Relaxed structures from a DFT study of N on O's site in amorphous In-Ga-Zn oxide (In:Ga:Zn = 3:1:2)

They can include metastable forms and reference structures, such as a clean host or a free molecule. Learned potentials proposed many of the starting structures, and made any amorphous part.

A periodic cell (Ga12In36NO95Zn24, charge +1), relaxed in r2SCAN:
168
Lattice="12.9662 0 0 0 12.9662 0 0 0 12.9662" pbc="T T T"
O 3.894 3.651 0.013
Ga 0.653 0.462 0.085
Ga 9.069 11.784 0.229
In 10.575 2.039 0.414
O 8.772 2.966 0.601
In 12.1 5.4 0.622
Zn 7.288 1.783 0.817
O 0.973 4.464 0.873
O 5.858 5.889 0.948
Zn 3.876 0.065 0.961
O 5.109 8.517 1.017
Zn 8.713 4.774 1.13
O 12.581 12.274 1.106
O 2.07 0.546 1.237
O 4.755 11.257 1.246
In 10.948 9.359 1.263
O 8.95 8.234 1.415
In 0.808 10.606 1.432
Zn 4.875 4.299 1.542
O 7.664 12.909 1.503
O 11.762 7.358 1.755
O 1.647 8.433 1.843
O 6.133 2.882 1.942
O 10.587 4.784 1.949
In 6.889 7.595 1.895
In 3.535 9.598 1.938
O 9.763 11.159 1.876
O 10.381 1.33 2.473
Ga 1.629 4.177 2.582
O 3.327 4.993 2.605
O 8.128 5.912 2.611
In 6.044 11.948 2.694
In 10.027 6.805 2.831
O 4.338 0.541 2.884
Zn 0.453 7.336 2.898
O 6.958 9.778 2.922
O 12.119 10.216 2.888
O 2.221 11.019 2.948
In 11.428 12.355 2.909
Zn 10.179 3.236 3.09
Zn 8.681 0.576 3.185
In 2.047 0.503 3.301
O 0.478 5.434 3.35
O 1.429 2.608 3.508
In 8.889 10.226 3.645
In 5.486 2.053 3.719
In 3.9 6.57 3.757
O 5.965 7.019 3.759
O 3.74 8.692 3.972
O 6.906 0.475 4.113
In 7.089 5.004 4.149
O 12.949 0.142 4.229
O 8.514 3.316 4.191
O 9.983 8.537 4.251
Zn 1.869 9.59 4.31
O 9.692 12.139 4.301
O 5.358 3.925 4.599
O 10.76 5.955 4.586
In 5.918 9.086 4.645
O 5.212 11.138 4.615
Zn 12.851 2.064 4.721
O 11.397 3.368 4.664
Ga 12.325 4.987 4.732
O 0.535 8.203 4.701
Zn 11.815 9.332 4.657
O 2.577 0.447 5.301
O 7.744 10.374 5.553
O 3.555 6.205 5.74
In 3.596 11.694 5.847
In 6.736 12.217 5.83
In 9.541 3.81 5.9
O 8.038 5.629 5.888
O 1.737 10.733 5.853
O 11.615 10.635 6.048
O 0.28 5.57 6.191
In 10.117 7.013 6.205
In 0.244 12.169 6.299
In 4.227 4.313 6.421
Ga 0.516 7.361 6.425
In 9.992 11.945 6.42
O 6.115 8.053 6.484
O 0.272 2.554 6.568
O 4.356 2.231 6.744
O 8.287 0.141 6.844
In 2.22 1.856 6.853
O 11.822 7.997 6.948
In 4.064 7.835 6.985
O 11.526 0.168 7.093
O 5.115 12.482 7.116
O 10.348 5.146 7.228
Ga 7.075 6.518 7.213
Zn 7.907 9.468 7.252
O 3.881 9.996 7.325
O 8.743 7.764 7.481
O 1.935 7.941 7.467
O 9.828 2.568 7.639
O 2.414 3.906 7.624
O 5.636 5.252 7.565
Zn 1.941 9.918 7.739
Zn 0.473 4.506 7.796
O 1.457 0.218 7.89
Zn 11.873 1.88 7.866
O 9.545 10.523 8.072
Ga 8.668 1.249 8.243
In 11.524 9.712 8.156
O 0.354 10.731 8.303
In 5.284 1.292 8.359
O 7.145 2.196 8.747
Ga 10.333 4.241 8.812
O 6.753 10.06 8.755
In 4.866 11.053 8.893
O 12.081 3.629 8.979
O 4.359 7.55 9.015
O 0.517 6.131 9.148
O 7.172 6.638 9.101
Zn 9.097 7.297 9.416
Zn 2.704 3.478 9.461
O 9.075 0.091 9.631
In 5.317 5.612 9.614
In 2.351 7.007 9.571
In 0.474 12.396 9.59
O 5.733 12.724 9.705
O 2.915 11.436 9.836
O 11.955 1.123 9.906
O 3.911 1.959 9.874
O 10.452 5.945 9.874
O 11.491 8.529 9.919
In 8.451 10.881 9.876
In 6.249 8.421 10.068
O 9.219 3.557 10.194
O 3.341 5.194 10.188
Ga 12.12 6.804 10.173
O 11.556 11.466 10.241
Ga 7.56 2.878 10.431
O 8.372 8.712 10.528
Ga 10.632 0.046 10.627
O 1.801 8.707 10.634
Zn 3.191 0.219 10.782
In 12.521 2.887 10.945
O 1.528 3.274 10.945
O 6.231 4.123 10.889
O 4.806 9.853 10.93
Ga 2.928 10.084 11.113
Zn 11.614 9.886 11.319
O 5.684 6.916 11.368
O 1.351 12.94 11.415
Zn 9.74 4.968 11.477
Zn 6.353 12.774 11.52
In 4.904 2.499 11.697
O 6.925 1.724 11.762
O 12.727 6.612 11.946
N 7.708 11.411 11.867
O 4.551 0.448 12.201
O 11.23 4.007 12.209
In 2.29 4.698 12.216
Zn 6.804 5.564 12.201
O 10.042 0.237 12.384
Zn 8.682 8.662 12.437
O 2.706 6.687 12.507
O 10.041 10.116 12.47
O 8.613 6.007 12.551
In 1.202 8.081 12.65
O 7.276 10.167 12.571
O 12.524 1.869 12.819
Zn 5.4 10.108 12.778
Zn 4.498 6.993 12.913
O 12.671 9.522 12.924
O 2.523 10.099 12.93

A periodic cell (Ga12In36NO95Zn24, charge +1), relaxed in HSE06:
168
Lattice="12.9662 0 0 0 12.9662 0 0 0 12.9662" pbc="T T T"
Ga 0.719 0.456 0.083
Ga 9.072 11.794 0.223
In 10.633 1.971 0.457
In 12.087 5.381 0.621
Zn 7.308 1.786 0.824
O 8.878 2.878 0.948
O 0.955 4.458 0.886
O 5.849 5.893 0.941
Zn 3.898 0.09 0.996
O 5.115 8.526 1.024
Zn 8.729 4.761 1.142
O 12.647 12.268 1.109
O 2.1 0.604 1.267
In 10.943 9.362 1.26
O 4.751 11.259 1.264
O 8.894 8.213 1.374
In 0.816 10.575 1.428
Zn 4.849 4.309 1.541
O 7.669 12.888 1.495
O 11.731 7.38 1.747
O 1.635 8.444 1.842
O 6.097 2.871 1.902
In 6.876 7.563 1.892
In 3.531 9.595 1.934
O 9.765 11.151 1.865
O 10.602 4.825 1.966
O 10.464 1.26 2.509
Ga 1.617 4.197 2.596
O 3.322 4.995 2.644
O 8.124 5.907 2.632
In 6.042 11.944 2.704
In 10.013 6.814 2.825
O 4.374 0.549 2.916
Zn 0.424 7.359 2.893
O 6.954 9.813 2.936
O 12.121 10.217 2.874
O 2.226 11.005 2.929
In 11.482 12.328 2.915
Zn 10.102 3.209 3.041
Zn 8.73 0.497 3.149
In 2.052 0.547 3.317
O 0.468 5.457 3.349
O 1.41 2.629 3.518
In 8.879 10.23 3.635
In 5.55 2.053 3.699
In 3.909 6.576 3.769
O 5.964 7.029 3.756
O 3.745 8.686 3.964
O 6.939 0.457 4.105
O 0.011 0.138 4.243
O 8.493 3.327 4.22
In 7.1 5.019 4.182
O 9.973 8.557 4.196
Zn 1.871 9.607 4.31
O 9.723 12.091 4.301
O 11.366 3.382 4.629
O 5.396 3.899 4.616
O 10.755 6.001 4.585
In 5.917 9.098 4.636
Zn 11.791 9.329 4.648
O 5.216 11.143 4.63
Zn 12.82 2.071 4.713
Ga 12.293 5 4.703
O 0.527 8.223 4.7
O 2.616 0.48 5.297
O 7.742 10.372 5.558
O 3.584 6.2 5.744
O 1.759 10.776 5.843
In 3.614 11.728 5.845
In 6.75 12.213 5.823
In 9.557 3.766 5.894
O 8.03 5.647 5.907
O 11.627 10.625 6.056
O 0.25 5.573 6.17
In 10.101 6.975 6.232
In 0.239 12.167 6.311
In 4.235 4.306 6.424
Ga 0.493 7.359 6.405
In 10.006 11.922 6.413
O 6.094 8.061 6.466
O 0.259 2.554 6.563
O 8.305 0.097 6.849
In 2.201 1.867 6.846
O 4.331 2.241 6.774
O 11.799 7.989 6.935
O 11.516 0.174 7.048
In 4.054 7.85 6.966
O 5.147 12.485 7.125
O 10.33 5.112 7.214
Ga 7.047 6.534 7.207
Zn 7.915 9.479 7.26
O 3.885 10.007 7.306
O 1.921 7.952 7.432
O 8.738 7.767 7.48
O 9.816 2.547 7.631
O 2.405 3.904 7.62
O 5.63 5.246 7.574
Zn 1.939 9.934 7.709
Zn 0.457 4.499 7.77
O 1.443 0.231 7.885
Zn 11.887 1.857 7.876
In 11.543 9.694 8.145
O 9.574 10.512 8.091
Ga 8.683 1.214 8.238
O 0.349 10.739 8.298
In 5.244 1.296 8.366
O 7.134 2.111 8.751
Ga 10.33 4.223 8.799
O 6.756 10.092 8.772
In 4.849 11.032 8.882
O 12.068 3.624 8.985
O 4.334 7.57 8.987
O 0.487 6.154 9.113
O 7.134 6.676 9.088
Zn 9.069 7.291 9.415
Zn 2.707 3.515 9.472
In 2.32 7.013 9.507
O 9.109 0.063 9.625
In 5.281 5.646 9.602
In 0.535 12.385 9.613
O 2.882 11.38 9.825
O 5.5 12.746 9.78
O 11.981 1.118 9.898
O 3.922 2.017 9.89
O 10.441 5.944 9.864
O 11.503 8.532 9.912
In 8.48 10.859 9.882
In 6.238 8.436 10.064
O 9.19 3.558 10.154
O 3.313 5.252 10.182
Ga 12.11 6.802 10.169
O 11.63 11.486 10.289
Ga 7.527 2.904 10.378
O 8.355 8.712 10.533
Ga 10.666 0.041 10.626
O 1.812 8.65 10.658
Zn 3.309 0.172 10.771
O 6.198 4.133 10.834
In 12.519 2.874 10.946
O 1.487 3.358 10.929
O 4.801 9.845 10.926
Ga 2.924 10.043 11.11
Zn 11.629 9.882 11.321
O 1.435 0.004 11.409
Zn 9.765 4.933 11.45
O 5.664 6.932 11.352
Zn 6.386 12.827 11.5
In 4.908 2.52 11.706
O 6.96 1.787 11.771
N 7.725 11.434 11.839
O 12.707 6.588 11.946
O 11.214 3.951 12.231
In 2.269 4.714 12.23
Zn 6.761 5.559 12.18
O 4.599 0.496 12.253
O 10.047 0.243 12.373
Zn 8.653 8.73 12.441
O 8.58 5.87 12.537
O 10.049 10.126 12.469
O 7.259 10.227 12.522
O 2.687 6.666 12.623
In 1.192 8.055 12.658
O 12.548 1.826 12.791
Zn 5.391 10.117 12.787
O 3.896 3.694 12.947
Zn 4.493 7.01 12.908
O 12.672 9.498 12.929
O 2.53 10.081 12.922

A periodic cell (Ga12In36NO95Zn24, net moment 1 μB), relaxed in r2SCAN:
168
Lattice="12.9662 0 0 0 12.9662 0 0 0 12.9662" pbc="T T T"
Zn 4.526 7.002 0.043
Ga 0.651 0.447 0.094
O 6.841 8.705 0.103
Ga 8.954 11.752 0.225
In 10.521 2.052 0.385
O 8.735 3.059 0.435
In 12.12 5.404 0.655
Zn 7.312 1.803 0.759
Zn 3.922 0.037 0.917
O 0.993 4.466 0.868
O 5.955 5.854 0.908
Zn 8.701 4.824 1.114
O 4.926 11.191 1.065
O 12.605 12.262 1.131
O 2.103 0.508 1.21
In 10.905 9.32 1.255
O 7.63 12.911 1.43
Zn 4.882 4.338 1.517
In 0.741 10.552 1.514
In 3.526 9.701 1.712
O 6.079 2.832 1.823
O 11.768 7.308 1.769
O 4.549 7.962 1.813
O 1.568 8.503 1.826
O 9.764 11.216 1.817
O 10.572 4.76 1.938
In 6.864 7.662 1.911
O 9.094 8.423 1.977
O 10.328 1.338 2.431
Ga 1.691 4.212 2.576
O 3.377 5.01 2.624
O 8.146 5.935 2.572
In 6.031 11.911 2.699
O 4.37 0.492 2.829
In 10.06 6.792 2.942
Zn 0.463 7.339 2.897
O 6.903 9.875 2.939
O 12.046 10.205 2.91
O 2.309 10.968 2.929
In 11.399 12.352 2.889
Zn 8.683 0.473 3.127
Zn 10.181 3.233 3.1
In 2.076 0.522 3.277
O 0.481 5.428 3.339
O 1.463 2.615 3.472
In 5.547 2.037 3.64
In 3.998 6.741 3.61
In 8.928 10.067 3.577
O 6.109 7.059 3.853
O 6.935 0.458 4.069
O 12.954 0.14 4.182
O 8.533 3.364 4.185
In 7.115 5.064 4.157
O 9.689 12.052 4.265
Zn 1.994 9.562 4.357
O 10.049 8.507 4.53
O 11.423 3.339 4.646
O 5.453 3.862 4.571
O 10.749 5.869 4.65
O 3.786 8.678 4.606
O 5.209 11.19 4.632
Zn 12.884 2.059 4.682
Ga 12.356 4.956 4.734
O 0.566 8.215 4.692
In 5.964 9.128 4.707
Zn 11.858 9.347 4.71
O 2.567 0.456 5.287
O 7.75 10.366 5.542
O 3.61 6.136 5.599
O 1.702 10.768 5.849
In 6.745 12.22 5.813
In 9.561 3.876 5.893
O 8.065 5.625 5.92
In 3.586 11.699 5.857
O 11.657 10.659 6.09
O 0.296 5.569 6.189
In 10.149 7.051 6.239
In 4.248 4.318 6.338
In 0.237 12.215 6.283
Ga 0.526 7.364 6.405
In 9.981 11.916 6.387
O 0.27 2.537 6.537
O 6.157 8.058 6.545
O 4.339 2.251 6.734
O 8.3 0.166 6.8
In 4.022 7.879 6.776
In 2.218 1.869 6.856
O 11.865 8.004 6.995
O 11.496 0.184 7.074
O 5.12 12.534 7.097
Ga 7.071 6.505 7.236
Zn 7.886 9.431 7.235
O 10.393 5.168 7.254
O 1.941 7.957 7.428
O 3.845 10.064 7.35
O 5.676 5.172 7.55
O 8.753 7.755 7.523
O 9.835 2.598 7.639
O 2.402 3.913 7.617
Zn 1.925 9.938 7.734
Zn 11.858 1.902 7.835
Zn 0.483 4.54 7.817
O 1.43 0.236 7.906
O 9.532 10.538 8.056
Ga 8.675 1.264 8.207
In 11.514 9.729 8.17
In 5.309 1.336 8.331
O 0.355 10.719 8.378
O 7.17 2.238 8.722
O 6.712 10.078 8.698
Ga 10.346 4.258 8.827
O 4.364 7.545 8.862
In 4.871 11.102 8.868
O 12.098 3.632 8.986
O 0.526 6.167 9.146
O 7.165 6.604 9.133
Zn 2.683 3.491 9.45
Zn 9.09 7.33 9.425
In 2.38 7.06 9.489
O 9.045 0.088 9.599
In 5.273 5.594 9.563
In 0.414 12.407 9.6
O 5.872 12.738 9.625
In 8.351 10.919 9.82
O 11.9 1.125 9.906
O 3.939 1.989 9.857
O 10.45 5.965 9.889
O 11.451 8.529 9.925
O 2.991 11.496 9.885
In 6.172 8.395 10.016
O 9.236 3.593 10.22
O 3.294 5.22 10.158
Ga 12.122 6.817 10.17
O 11.497 11.46 10.288
Ga 7.57 2.919 10.408
O 8.285 8.791 10.442
Ga 10.578 0.048 10.628
O 1.9 8.744 10.615
Zn 3.134 0.303 10.765
O 6.26 4.164 10.886
In 12.527 2.873 10.953
O 1.533 3.274 10.958
O 4.916 9.915 10.972
Ga 3.037 10.113 11.128
O 5.525 6.884 11.312
Zn 11.467 9.863 11.343
O 1.312 0.035 11.389
Zn 9.762 5.009 11.507
Zn 6.281 12.858 11.466
O 6.917 1.739 11.718
In 4.907 2.579 11.694
N 7.591 11.444 11.835
O 12.731 6.62 11.942
Zn 6.833 5.708 12.131
O 4.525 0.515 12.16
O 11.249 4.023 12.214
In 2.271 4.774 12.182
Zn 8.604 8.37 12.343
O 9.952 0.206 12.377
O 8.677 6.22 12.513
O 2.705 6.743 12.54
O 9.847 9.909 12.478
In 1.184 8.126 12.603
Zn 6.028 10.348 12.608
O 12.472 1.822 12.813
O 12.603 9.538 12.911
O 2.461 10.165 12.889
O 3.869 3.716 12.952

A periodic cell (Ga12In36NO95Zn24, net moment 1 μB), relaxed in HSE06:
168
Lattice="12.9662 0 0 0 12.9662 0 0 0 12.9662" pbc="T T T"
Zn 4.515 6.997 0.047
Ga 0.659 0.437 0.093
O 6.861 8.707 0.143
Ga 8.987 11.719 0.223
In 10.533 2.01 0.4
O 8.772 3.023 0.501
In 12.112 5.401 0.649
Zn 7.318 1.788 0.742
Zn 3.922 0.045 0.934
O 0.986 4.487 0.882
O 5.943 5.851 0.905
Zn 8.725 4.824 1.109
O 4.918 11.189 1.088
O 12.625 12.248 1.137
O 2.098 0.51 1.227
In 10.915 9.308 1.27
O 7.626 12.884 1.421
Zn 4.87 4.328 1.503
In 0.744 10.535 1.517
In 3.514 9.689 1.706
O 6.067 2.815 1.8
O 11.757 7.299 1.774
O 4.54 7.965 1.824
O 1.557 8.493 1.806
O 9.773 11.216 1.829
O 10.582 4.767 1.944
In 6.857 7.64 1.912
O 9.111 8.424 1.999
O 10.353 1.315 2.442
Ga 1.687 4.236 2.587
O 3.381 5.013 2.639
O 8.145 5.932 2.576
In 6.028 11.903 2.705
O 4.379 0.505 2.843
In 10.056 6.786 2.944
Zn 0.451 7.35 2.9
O 12.051 10.2 2.906
O 2.309 10.93 2.919
In 11.422 12.335 2.893
O 6.91 9.882 2.958
Zn 8.704 0.404 3.097
Zn 10.175 3.224 3.101
In 2.082 0.572 3.284
O 0.491 5.442 3.366
O 1.454 2.632 3.465
In 5.588 2.032 3.619
In 4.014 6.734 3.62
In 8.927 10.051 3.58
O 6.112 7.057 3.846
O 6.946 0.442 4.058
O 12.961 0.145 4.179
O 8.537 3.382 4.193
In 7.119 5.063 4.161
O 9.711 12.013 4.271
Zn 2.006 9.567 4.376
O 10.05 8.518 4.545
O 11.415 3.36 4.649
O 5.479 3.835 4.577
O 3.793 8.66 4.62
O 5.206 11.191 4.628
Zn 12.872 2.071 4.671
Ga 12.344 4.972 4.739
O 10.744 5.894 4.654
O 0.566 8.228 4.699
In 5.957 9.131 4.703
Zn 11.854 9.356 4.719
O 2.573 0.473 5.284
O 7.73 10.36 5.543
O 3.641 6.124 5.605
In 3.6 11.724 5.848
In 6.756 12.215 5.8
In 9.549 3.883 5.894
O 8.037 5.61 5.926
O 1.72 10.803 5.851
O 11.684 10.67 6.105
O 0.273 5.586 6.199
In 10.156 7.061 6.245
In 4.261 4.311 6.344
In 0.243 12.233 6.276
Ga 0.522 7.375 6.405
In 10.002 11.91 6.387
O 0.269 2.526 6.524
O 6.145 8.055 6.531
O 8.315 0.139 6.792
O 4.313 2.261 6.759
In 4.021 7.88 6.771
In 2.204 1.875 6.859
O 11.862 8.017 6.995
O 11.5 0.185 7.062
O 5.14 12.547 7.074
O 10.365 5.173 7.249
Ga 7.052 6.505 7.229
Zn 7.88 9.423 7.226
O 3.855 10.082 7.338
O 1.942 7.969 7.416
O 8.745 7.745 7.508
O 9.82 2.598 7.624
O 2.388 3.902 7.626
O 5.663 5.171 7.567
Zn 1.932 9.959 7.722
Zn 11.849 1.911 7.816
Zn 0.485 4.558 7.829
O 1.414 0.245 7.906
O 9.554 10.528 8.05
Ga 8.671 1.254 8.188
In 11.536 9.732 8.175
In 5.292 1.339 8.327
O 0.365 10.719 8.409
O 7.161 2.213 8.706
O 6.717 10.087 8.703
Ga 10.341 4.266 8.819
In 4.876 11.104 8.849
O 4.354 7.556 8.852
O 12.083 3.635 8.985
O 0.522 6.192 9.149
O 7.143 6.629 9.122
Zn 9.071 7.331 9.413
Zn 2.693 3.505 9.465
In 2.377 7.066 9.475
O 9.047 0.076 9.58
In 5.26 5.616 9.566
In 0.4 12.422 9.599
O 5.814 12.75 9.615
In 8.37 10.906 9.794
O 11.891 1.131 9.909
O 3.937 1.997 9.865
O 10.449 5.977 9.883
O 11.464 8.544 9.925
O 3.018 11.475 9.891
In 6.169 8.402 10.009
O 9.207 3.612 10.192
O 3.29 5.245 10.153
Ga 12.117 6.83 10.176
O 11.501 11.473 10.303
Ga 7.546 2.932 10.374
O 8.279 8.799 10.444
Ga 10.57 0.051 10.621
O 1.925 8.72 10.634
Zn 3.151 0.283 10.768
O 6.241 4.168 10.863
In 12.515 2.873 10.952
O 1.498 3.325 10.95
O 4.934 9.908 10.982
Ga 3.053 10.096 11.129
O 5.521 6.902 11.305
O 1.315 0.037 11.38
Zn 11.48 9.87 11.354
Zn 6.271 12.864 11.441
Zn 9.771 5 11.488
O 6.913 1.756 11.697
In 4.908 2.576 11.687
N 7.628 11.456 11.807
O 12.712 6.631 11.95
Zn 6.817 5.717 12.125
O 4.526 0.524 12.175
O 11.251 4.016 12.213
In 2.263 4.771 12.194
Zn 8.595 8.383 12.346
O 9.946 0.194 12.37
O 8.669 6.187 12.508
O 9.859 9.904 12.503
O 2.691 6.725 12.566
In 1.183 8.116 12.604
Zn 5.99 10.316 12.641
O 12.466 1.8 12.798
O 3.865 3.713 12.928
O 12.607 9.527 12.924
O 2.474 10.154 12.885

A periodic cell (Ga12In36NO95Zn24, charge -1), relaxed in r2SCAN:
168
Lattice="12.9662 0 0 0 12.9662 0 0 0 12.9662" pbc="T T T"
Ga 0.707 0.459 0.094
Zn 4.578 7.053 0.054
O 6.775 8.553 0.119
Ga 8.79 11.982 0.273
In 10.546 2.083 0.404
O 8.747 3.057 0.505
In 12.122 5.396 0.655
Zn 7.263 1.873 0.759
Zn 3.953 0.045 0.94
O 0.988 4.451 0.884
O 5.942 5.821 0.93
Zn 8.687 4.833 1.125
O 4.964 11.181 1.083
O 12.659 12.274 1.141
O 2.138 0.541 1.232
In 10.878 9.306 1.2
O 7.616 0.037 1.498
Zn 4.845 4.332 1.534
In 0.736 10.533 1.537
In 3.553 9.72 1.716
O 9.75 11.22 1.687
O 11.771 7.299 1.765
O 6.062 2.854 1.887
O 10.575 4.763 1.942
In 6.866 7.624 1.944
O 4.543 7.962 1.859
O 1.585 8.509 1.883
O 9.079 8.427 2.028
O 10.335 1.341 2.452
Ga 1.673 4.191 2.595
O 8.154 5.922 2.605
O 3.357 4.988 2.666
In 6.025 11.915 2.733
In 11.375 12.348 2.837
O 4.37 0.473 2.869
Zn 0.46 7.324 2.901
O 11.992 10.198 2.889
O 2.31 10.981 2.938
In 10.068 6.797 2.952
O 6.908 9.893 2.969
Zn 10.17 3.245 3.099
Zn 8.674 0.55 3.202
In 2.046 0.493 3.289
O 0.462 5.417 3.343
O 1.438 2.6 3.499
In 8.944 10.065 3.545
In 3.981 6.747 3.61
In 5.516 2.026 3.684
O 6.102 7.042 3.883
O 6.923 0.462 4.116
O 12.933 0.114 4.176
O 8.524 3.328 4.197
In 7.103 5.035 4.161
O 9.678 12.03 4.225
Zn 1.999 9.559 4.354
O 10.045 8.496 4.545
O 5.437 3.861 4.593
O 3.791 8.687 4.626
Zn 12.848 2.022 4.699
O 11.407 3.325 4.653
Ga 12.341 4.939 4.735
O 10.731 5.847 4.654
O 0.562 8.215 4.69
In 5.982 9.124 4.727
Zn 11.849 9.334 4.691
O 5.215 11.178 4.665
O 2.554 0.446 5.295
O 3.563 6.147 5.593
O 7.789 10.373 5.586
O 1.697 10.764 5.849
In 6.747 12.204 5.846
In 9.554 3.854 5.902
O 8.052 5.606 5.922
In 3.585 11.702 5.875
O 11.634 10.633 6.083
O 0.294 5.555 6.179
In 10.124 7.04 6.234
In 4.2 4.322 6.324
In 0.215 12.193 6.303
Ga 0.517 7.35 6.394
In 9.956 11.871 6.378
O 0.245 2.531 6.55
O 6.142 8.066 6.561
O 4.312 2.246 6.695
O 8.318 0.158 6.796
In 4.003 7.889 6.761
In 2.194 1.863 6.856
O 11.459 0.192 7.004
O 11.852 7.98 6.969
O 5.13 12.533 7.121
Ga 7.045 6.498 7.218
O 10.379 5.16 7.259
Zn 7.905 9.46 7.304
O 1.918 7.97 7.422
O 3.838 10.068 7.357
O 5.637 5.167 7.523
O 8.734 7.748 7.52
O 9.824 2.588 7.65
O 2.384 3.91 7.607
Zn 1.916 9.953 7.745
Zn 0.455 4.512 7.803
O 1.415 0.234 7.91
Zn 11.856 1.857 7.863
In 11.518 9.696 8.149
O 9.553 10.524 8.13
Ga 8.694 1.229 8.225
In 5.251 1.363 8.325
O 0.328 10.746 8.346
O 7.155 2.167 8.726
O 6.731 10.138 8.747
Ga 10.339 4.239 8.826
O 4.345 7.548 8.839
In 4.852 11.079 8.897
O 12.084 3.613 8.994
O 0.515 6.137 9.108
O 7.136 6.566 9.105
Zn 9.052 7.254 9.412
Zn 2.641 3.525 9.456
In 5.236 5.586 9.539
In 2.352 7.059 9.454
O 9.074 0.07 9.612
In 0.492 12.374 9.656
O 3.905 2.067 9.847
O 5.493 12.823 9.75
O 11.928 1.101 9.898
O 10.45 5.948 9.9
O 11.557 8.503 9.878
O 2.894 11.419 9.876
In 6.143 8.381 10
In 8.413 10.828 9.981
O 9.211 3.59 10.204
O 3.259 5.254 10.161
Ga 12.135 6.781 10.166
Ga 7.54 2.93 10.382
O 8.236 8.694 10.417
O 11.572 11.468 10.396
O 1.894 8.694 10.64
Ga 10.6 0.039 10.656
Zn 3.289 0.222 10.749
O 6.222 4.167 10.841
In 12.53 2.847 10.958
O 1.501 3.343 10.967
O 4.903 9.892 10.958
Ga 3.038 10.063 11.14
O 5.492 6.858 11.285
Zn 11.537 9.791 11.323
O 1.409 0.098 11.396
Zn 6.399 12.874 11.438
Zn 9.75 4.974 11.508
O 6.916 1.801 11.724
In 4.882 2.575 11.684
O 12.772 6.579 11.934
N 7.591 11.436 11.883
Zn 6.774 5.67 12.131
O 4.572 0.541 12.213
O 11.242 4.002 12.219
In 2.272 4.802 12.203
Zn 8.535 8.258 12.331
O 9.954 0.287 12.39
O 9.94 9.536 12.365
O 8.629 6.136 12.51
In 1.205 8.104 12.639
Zn 6.144 10.303 12.612
O 2.733 6.742 12.652
O 12.498 1.815 12.823
O 12.658 9.531 12.929
O 2.481 10.137 12.902
O 3.862 3.721 12.952
